Relaxed point defects in La2HfSe5 (Pnma)

Each is one defect in a periodic cell, named by the atoms that it adds and removes. Nearby atoms may have rearranged, and its site needn't be the most stable one. Unless it was free, the lattice is the bulk crystal's, which may come from another functional.

La in place of one Se atom (Hf8La17Se39, charge +4, atomic moments summing to 0.7 μB), loosely relaxed in r2SCAN:
64
Lattice="0 8.5545 -7.7699 0 8.5545 7.7699 12.0505 0 0" pbc="T T T"
La 2.045 8.583 -7.227
Se 5.087 8.805 -6.402
Se 11.175 8.688 -5.367
Se 2.496 6.452 -5.027
Se 2.34 10.747 -4.784
Hf 11.965 6.317 -4.367
La 8.076 8.483 -4.366
Se 5.937 6.412 -4.31
Hf 12.028 10.365 -3.58
La 3.983 8.52 -3.352
Se 6.17 10.559 -3.401
La 4.323 12.736 -3.439
La 4.009 4.282 -3.297
Se 9.732 6.361 -2.853
Se 9.511 10.585 -2.699
Se 0.907 4.572 -2.487
Se 0.842 8.221 -2.41
La 0.784 14.003 -2.409
Se 6.806 13.077 -1.396
Se 6.906 4.539 -1.349
Se 6.929 8.169 -1.324
Se 3.509 2.111 -1.157
Se 3.553 10.702 -1.164
Se 3.555 14.831 -1.108
Se 0.246 11.355 -1.038
Se 3.738 6.384 -0.947
La 9.944 4.243 -0.561
Hf 6.127 2.075 -0.532
La 9.973 8.509 -0.549
Hf 6.119 10.59 -0.519
Se 0.044 2.151 -0.418
La 9.705 12.781 -0.375
Se 12.011 6.357 0.241
Se 12.014 14.877 0.323
La 2.121 8.537 0.497
La 2.062 4.23 0.562
Hf 5.979 6.366 0.58
Hf 5.898 14.946 0.579
La 2.226 12.725 0.803
Se 8.379 2.088 1.052
Se 8.312 10.628 1.09
Se 8.476 14.974 1.201
Se 8.698 6.396 1.288
Se 5.252 3.92 1.418
Se 5.17 8.796 1.43
Se 5.234 12.502 1.452
Se 11.335 9.187 2.128
Se 11.22 12.54 2.464
Se 11.4 4.031 2.798
Se 2.304 6.351 2.823
Hf 11.605 6.737 2.835
Se 2.371 10.636 2.908
La 8.152 4.185 3.382
Se 6 6.392 3.407
La 7.982 8.573 3.41
La 8.005 12.804 3.432
La 3.981 8.509 4.411
Se 6.065 10.669 4.395
Hf 0.091 10.809 4.386
Se 9.81 6.382 4.898
Se 9.555 10.654 5.012
Se 0.674 8.341 5.132
Se 6.825 8.179 6.382
La 9.99 8.538 7.214

Hf in place of one Se atom (Hf9La16Se39, charge +2), loosely relaxed in r2SCAN:
64
Lattice="0 8.5545 -7.7699 0 8.5545 7.7699 12.0505 0 0" pbc="T T T"
La 2.041 8.539 -7.223
Se 5.163 8.787 -6.386
Se 11.212 8.548 -5.346
Se 2.428 6.453 -5.018
Se 2.365 10.582 -4.875
La 8.033 8.494 -4.371
Se 5.932 6.388 -4.302
Hf 12.012 6.352 -4.014
Hf 12.042 10.438 -3.654
Se 6.104 10.543 -3.382
La 4.149 12.759 -3.352
La 3.978 4.264 -3.333
La 3.956 8.501 -3.319
Se 9.672 6.349 -2.753
Se 9.527 10.558 -2.72
Hf 0.798 14.103 -2.527
Se 0.952 4.507 -2.38
Se 0.803 8.337 -2.254
Se 0.311 11.705 -1.352
Se 6.809 13.075 -1.398
Se 6.921 4.516 -1.334
Se 6.926 8.159 -1.305
Se 3.516 2.101 -1.142
Se 3.519 10.641 -1.133
Se 3.525 14.935 -1.148
Se 3.73 6.345 -0.92
Hf 6.128 2.07 -0.523
La 9.944 4.221 -0.523
La 9.941 8.467 -0.519
Hf 6.098 10.594 -0.528
Se 0.023 2.101 -0.403
La 9.763 12.812 -0.448
Se 12.042 14.885 -0.082
Se 12.016 6.338 0.312
La 2.049 4.183 0.636
Hf 5.981 6.34 0.596
La 2.187 8.499 0.587
La 2.182 12.837 0.609
Hf 5.93 14.939 0.559
Se 8.401 2.085 1.063
Se 8.311 10.644 1.074
Se 8.493 14.956 1.211
Se 8.665 6.355 1.3
Se 5.201 8.791 1.438
Se 5.217 12.517 1.422
Se 5.255 3.903 1.45
Se 11.378 9.252 2.061
Se 11.254 12.713 2.484
Se 11.57 4.126 2.889
Hf 11.662 6.788 2.932
Se 2.374 10.713 2.855
Se 2.308 6.261 2.967
La 7.997 4.178 3.421
Se 5.956 6.391 3.437
La 7.95 8.541 3.399
La 8.016 12.792 3.411
Hf 0.106 10.784 4.324
La 3.94 8.507 4.415
Se 6.066 10.665 4.393
Se 9.83 6.332 4.889
Se 9.576 10.645 4.974
Se 0.733 8.311 5.05
Se 6.877 8.186 6.382
La 9.981 8.51 7.203

Hf in place of one Se atom (Hf9La16Se39, charge +4), loosely relaxed in r2SCAN:
64
Lattice="0 8.5545 -7.7699 0 8.5545 7.7699 12.0505 0 0" pbc="T T T"
La 2.067 8.619 -7.252
Se 5.096 8.792 -6.389
Se 11.13 8.623 -5.332
Se 2.462 6.488 -5.02
Se 2.326 10.688 -4.903
Se 5.945 6.421 -4.276
La 8.061 8.498 -4.28
Hf 11.996 6.355 -4.159
Hf 12.007 10.466 -3.745
La 4.103 12.732 -3.372
La 4.02 4.294 -3.328
La 3.946 8.526 -3.319
Se 6.114 10.58 -3.335
Se 9.719 6.343 -2.78
Se 9.601 10.618 -2.57
Se 0.996 4.593 -2.452
Se 0.806 8.427 -2.316
Se 0.6 12.104 -1.747
Se 6.867 13.099 -1.357
Se 6.925 4.548 -1.295
Se 6.955 8.185 -1.266
Se 3.548 2.169 -1.158
Se 3.47 14.848 -1.151
Se 3.536 10.618 -1.074
Se 3.755 6.385 -0.9
Hf 6.115 2.094 -0.502
La 9.951 8.452 -0.488
Hf 6.138 10.628 -0.48
Se 0.004 2.16 -0.443
La 9.909 4.213 -0.448
La 9.854 12.857 -0.42
Se 0.01 6.342 0.143
Se 12.013 14.996 0.162
La 2.054 4.213 0.553
Hf 5.985 6.347 0.628
La 2.159 8.455 0.626
Hf 5.938 14.95 0.596
La 2.174 12.812 0.726
Se 8.305 2.052 1.117
Se 8.364 10.671 1.104
Se 8.486 14.965 1.245
Se 8.707 6.396 1.376
Se 5.207 12.531 1.445
Se 5.243 3.922 1.476
Se 5.224 8.79 1.494
Se 11.39 9.09 2.191
Se 11.307 12.632 2.438
Se 11.108 3.893 2.481
Hf 11.499 6.515 2.719
Se 2.382 10.69 2.867
Se 2.125 6.161 2.989
La 7.997 8.58 3.425
La 8.037 12.809 3.441
La 8.077 4.167 3.454
Se 5.974 6.352 3.468
La 4.038 8.525 4.421
Se 6.102 10.701 4.414
Hf 0.127 10.867 4.4
Se 10.023 6.393 4.975
Se 9.596 10.654 5.003
Se 1.086 8.581 5.255
Hf 0.726 6.089 5.406
Se 6.841 8.189 6.391
La 9.901 8.562 7.29

Hf in place of one Se atom (Hf9La16Se39, charge +6), loosely relaxed in r2SCAN:
64
Lattice="0 8.5545 -7.7699 0 8.5545 7.7699 12.0505 0 0" pbc="T T T"
La 2.08 8.662 -7.185
Se 5.095 8.776 -6.392
Se 11.153 8.636 -5.346
Se 2.469 6.479 -5.035
Se 2.339 10.689 -4.888
Se 5.976 6.416 -4.28
La 8.077 8.497 -4.287
Hf 12.016 6.383 -4.126
Hf 12.016 10.467 -3.748
La 4.13 12.682 -3.386
La 4.046 4.302 -3.3
La 3.978 8.51 -3.314
Se 6.132 10.574 -3.335
Se 9.719 6.341 -2.785
Se 9.61 10.629 -2.591
Se 1.022 4.617 -2.436
Se 0.812 8.442 -2.313
Hf 0.925 14.723 -2.106
Se 0.61 12.17 -1.773
Se 6.861 13.105 -1.352
Se 6.898 4.546 -1.293
Se 6.918 8.173 -1.27
Se 3.525 2.137 -1.165
Se 3.435 14.845 -1.173
Se 3.529 10.618 -1.083
Se 3.724 6.38 -0.877
Hf 6.103 2.082 -0.497
Se 0.01 2.161 -0.453
La 9.877 4.193 -0.46
La 9.905 8.46 -0.523
Hf 6.133 10.625 -0.472
La 9.84 12.811 -0.439
Se 12.02 6.346 0.113
Se 12.028 14.981 0.222
La 2.05 4.182 0.552
Hf 5.949 6.34 0.624
La 2.167 8.488 0.601
Hf 6.006 14.948 0.627
La 2.217 12.737 0.786
Se 8.297 2.048 1.113
Se 8.368 10.661 1.102
Se 8.539 14.958 1.24
Se 8.705 6.4 1.376
Se 5.215 12.531 1.448
Se 5.221 3.908 1.475
Se 5.212 8.796 1.501
Se 11.427 9.097 2.135
Se 11.317 12.646 2.438
Se 11.135 3.905 2.457
Hf 11.422 6.54 2.595
Se 2.388 10.665 2.899
Se 2.006 6.132 3.047
La 8.066 4.161 3.44
La 7.949 8.586 3.409
La 8.05 12.8 3.444
Se 5.938 6.347 3.46
La 4.035 8.547 4.413
Se 6.095 10.696 4.42
Hf 0.115 10.939 4.377
Se 10.106 6.371 4.917
Se 9.592 10.642 4.984
Se 0.946 8.584 5.203
Se 6.845 8.172 6.394
La 9.889 8.589 7.265

Hf in place of one Se atom (Hf9La16Se39, charge +3, atomic moments summing to 0.6 μB), loosely relaxed in r2SCAN:
64
Lattice="0 8.5545 -7.7699 0 8.5545 7.7699 12.0505 0 0" pbc="T T T"
La 2.017 8.537 -7.229
Se 5.144 8.778 -6.388
Se 11.218 8.546 -5.349
Se 2.43 6.45 -5.011
Se 2.361 10.593 -4.883
La 8.045 8.494 -4.359
Se 5.937 6.386 -4.305
Hf 12.004 6.344 -4.024
Hf 12.042 10.433 -3.654
Se 6.11 10.562 -3.376
La 4.116 12.745 -3.371
La 3.994 4.264 -3.323
La 3.973 8.5 -3.334
Se 9.667 6.346 -2.76
Se 9.525 10.563 -2.707
Hf 0.826 14.093 -2.523
Se 0.947 4.517 -2.378
Se 0.802 8.323 -2.261
Se 6.823 13.078 -1.391
Se 6.903 4.521 -1.333
Se 6.907 8.164 -1.311
Se 0.338 11.678 -1.344
Se 3.518 14.912 -1.153
Se 3.513 2.093 -1.143
Se 3.533 10.635 -1.121
Se 3.724 6.352 -0.93
Hf 6.123 2.069 -0.516
La 9.937 4.221 -0.528
La 9.935 8.472 -0.521
Hf 6.113 10.602 -0.521
Se 0.019 2.104 -0.401
La 9.774 12.826 -0.449
Se 12.047 14.879 -0.084
Se 12.006 6.343 0.316
La 2.049 4.191 0.613
Hf 5.965 6.343 0.601
La 2.173 8.493 0.568
La 2.17 12.839 0.65
Hf 5.93 14.932 0.564
Se 8.396 2.086 1.073
Se 8.332 10.651 1.073
Se 8.49 14.959 1.215
Se 8.648 6.361 1.295
Se 5.231 3.903 1.439
Se 5.214 12.51 1.431
Se 5.202 8.793 1.453
Se 11.382 9.25 2.066
Se 11.279 12.699 2.472
Se 11.547 4.121 2.891
Se 2.308 6.288 2.928
Hf 11.66 6.795 2.932
Se 2.386 10.705 2.853
La 8.044 4.184 3.432
Se 5.95 6.372 3.435
La 7.95 8.545 3.407
La 8.023 12.788 3.415
Hf 0.115 10.787 4.326
La 3.956 8.517 4.405
Se 6.07 10.67 4.401
Se 9.816 6.353 4.881
Se 9.583 10.65 4.975
Se 0.744 8.309 5.064
Se 6.861 8.184 6.381
La 9.972 8.512 7.202

Hf in place of one Se atom (Hf9La16Se39, charge +5, atomic moments summing to 0.7 μB), loosely relaxed in r2SCAN:
64
Lattice="0 8.5545 -7.7699 0 8.5545 7.7699 12.0505 0 0" pbc="T T T"
La 2.075 8.638 -7.22
Se 5.096 8.788 -6.389
Se 11.141 8.636 -5.345
Se 2.469 6.478 -5.027
Se 2.335 10.694 -4.895
Se 5.961 6.42 -4.278
La 8.073 8.496 -4.281
Hf 12.002 6.371 -4.167
Hf 12.017 10.46 -3.741
La 4.124 12.711 -3.373
La 4.033 4.298 -3.315
La 3.96 8.517 -3.318
Se 6.125 10.578 -3.336
Se 9.727 6.34 -2.783
Se 9.607 10.622 -2.58
Se 0.994 4.612 -2.448
Se 0.805 8.428 -2.317
Se 0.596 12.134 -1.756
Se 6.855 13.105 -1.353
Se 6.912 4.545 -1.298
Se 6.935 8.178 -1.272
Se 3.535 2.145 -1.168
Se 3.421 14.849 -1.172
Se 3.534 10.622 -1.083
Se 3.745 6.38 -0.893
Hf 6.111 2.089 -0.5
La 9.925 8.453 -0.502
Hf 6.137 10.625 -0.474
Se 0.014 2.159 -0.448
La 9.899 4.206 -0.445
La 9.837 12.826 -0.428
Se 12.047 6.345 0.163
Se 12.025 14.986 0.193
La 2.063 4.194 0.545
Hf 5.974 6.342 0.627
La 2.167 8.472 0.602
Hf 5.973 14.953 0.614
La 2.202 12.77 0.756
Se 8.299 2.052 1.12
Se 8.363 10.666 1.11
Se 8.512 14.959 1.242
Se 8.7 6.399 1.378
Se 5.211 12.535 1.446
Se 5.23 3.913 1.473
Se 5.217 8.79 1.492
Se 11.406 9.083 2.162
Se 11.311 12.634 2.426
Se 11.124 3.909 2.478
Hf 11.518 6.521 2.722
Se 2.386 10.677 2.882
Se 2.131 6.154 2.999
La 8.074 4.168 3.449
La 7.976 8.582 3.42
La 8.038 12.806 3.448
Se 5.962 6.35 3.464
La 4.041 8.532 4.412
Se 6.097 10.696 4.415
Hf 0.114 10.914 4.376
Se 10.025 6.395 4.966
Se 9.592 10.652 4.998
Se 0.984 8.58 5.201
Hf 0.796 6.125 5.507
Se 6.836 8.179 6.393
La 9.892 8.584 7.285

La in place of one Hf atom (Hf15La33Se80, charge -1), relaxed in r2SCAN:
128
Lattice="0 0 -15.5399 12.0505 8.5545 -7.7699 12.0505 -8.5545 -7.7699" pbc="T T T"
Se 23.037 0.173 -28.608
La 20.112 0 -27.62
Se 18.07 2.14 -26.757
Se 18.929 -0.316 -24.675
Se 15.566 2.137 -24.568
Se 15.778 -2.144 -24.427
Hf 18.168 2.14 -23.901
La 21.961 0.014 -23.709
La 14.138 -4.27 -22.911
Se 11.985 -2.116 -22.88
La 14.115 0.007 -22.898
La 14.117 4.272 -22.898
Se 11.986 6.389 -22.88
Hf 17.958 -2.121 -22.758
Se 20.306 2.139 -22.178
Se 20.543 -2.137 -22.061
Se 17.226 -4.557 -21.963
Se 17.16 0.31 -21.964
Se 17.155 3.964 -21.966
Se 10.983 -4.453 -20.837
Se 11.127 0.3 -20.784
Se 11.124 3.974 -20.783
Se 14.525 -6.415 -20.706
Se 14.538 -2.116 -20.714
Se 23.14 0.28 -20.747
Se 14.539 6.396 -20.713
Se 14.303 2.139 -20.531
Hf 11.943 -2.126 -19.987
Hf 11.944 6.399 -19.988
Se 17.986 -2.116 -19.89
La 8.091 -0.002 -19.852
La 8.065 -4.276 -19.847
La 20.131 0.002 -19.838
La 8.094 4.281 -19.85
La 15.997 -4.249 -19.028
La 15.969 0.01 -19.004
Se 6.079 2.141 -18.991
Se 18.124 2.14 -18.961
La 15.968 4.263 -19.006
La 12.191 -6.416 -18.888
Hf 12.125 2.14 -18.857
Se 9.754 -2.129 -18.32
Se 9.754 6.405 -18.321
Se 9.535 2.137 -18.174
Se 9.34 -6.418 -18.062
Se 13.051 -3.758 -18.051
Se 12.944 -0.26 -18.069
Se 12.946 4.54 -18.07
Se 6.882 -3.958 -16.903
Se 6.908 -0.298 -16.919
Se 18.953 -0.298 -16.895
Se 6.913 4.579 -16.917
Se 3.534 2.138 -16.801
Se 15.571 2.136 -16.782
Se 3.728 -2.135 -16.656
Se 15.8 -2.104 -16.633
Hf 6.128 2.141 -16.129
Hf 18.166 2.141 -16.102
La 9.949 -0.006 -15.974
La 21.998 -0.024 -15.97
Se 12.089 2.14 -15.989
La 9.949 4.281 -15.973
La 9.908 -4.295 -15.939
Se 12.05 -6.416 -15.822
La 14.091 -4.265 -15.158
Se 11.943 -2.145 -15.071
La 2.088 -0.005 -15.139
La 14.106 0.003 -15.117
La 14.107 4.277 -15.12
Se 11.945 6.419 -15.07
Hf 5.906 -2.16 -14.988
Hf 17.946 -2.146 -14.973
Se 8.295 2.14 -14.457
Se 20.332 2.14 -14.447
Se 20.528 -2.169 -14.301
Se 8.492 -2.138 -14.292
Se 17.118 -4.586 -14.21
Se 5.18 0.278 -14.191
Se 17.17 0.298 -14.175
Se 17.166 3.977 -14.176
Se 11.088 -4.561 -12.976
Se 11.122 0.298 -13.018
Se 11.119 3.976 -13.016
Se 14.509 -2.143 -12.917
Se 14.511 6.424 -12.917
Se 14.288 -6.417 -12.751
Se 14.296 2.14 -12.765
Hf 11.918 -2.134 -12.222
Hf 11.92 6.409 -12.221
La 8.083 -4.278 -12.066
Se 5.935 -2.165 -12.121
Se 17.97 -2.157 -12.123
La 8.064 0.003 -12.102
La 8.067 4.277 -12.097
La 15.963 -4.289 -11.255
La 3.948 -0.029 -11.256
La 15.962 -0.005 -11.238
Se 6.076 2.141 -11.205
La 15.96 4.281 -11.241
Hf 12.12 -6.415 -11.079
Hf 12.123 2.14 -11.099
Se 9.741 -2.117 -10.558
Se 9.741 6.393 -10.557
Se 9.53 -6.417 -10.387
Se 9.531 2.137 -10.416
Se 12.924 -3.979 -10.299
Se 0.997 -0.517 -10.279
Se 12.931 -0.291 -10.312
Se 12.935 4.571 -10.314
Se 6.865 -0.293 -9.151
Se 6.906 -3.976 -9.123
Se 3.457 2.137 -9.086
Se 6.87 4.574 -9.148
Se 3.752 -2.174 -8.865
Hf 6.066 2.141 -8.36
Se 12.101 -6.415 -8.214
La 9.947 -4.256 -8.199
La 9.941 0.003 -8.203
Se 12.094 2.14 -8.238
La 9.943 4.272 -8.201
La 2.045 -0.011 -7.388
Hf 5.896 -2.136 -7.203
Se 8.257 2.139 -6.699
Se 8.478 -2.105 -6.532
Se 5.071 0.305 -6.439
Se 5.921 -2.124 -4.352
La 3.917 0.011 -3.481
Se 0.872 -0.296 -2.527
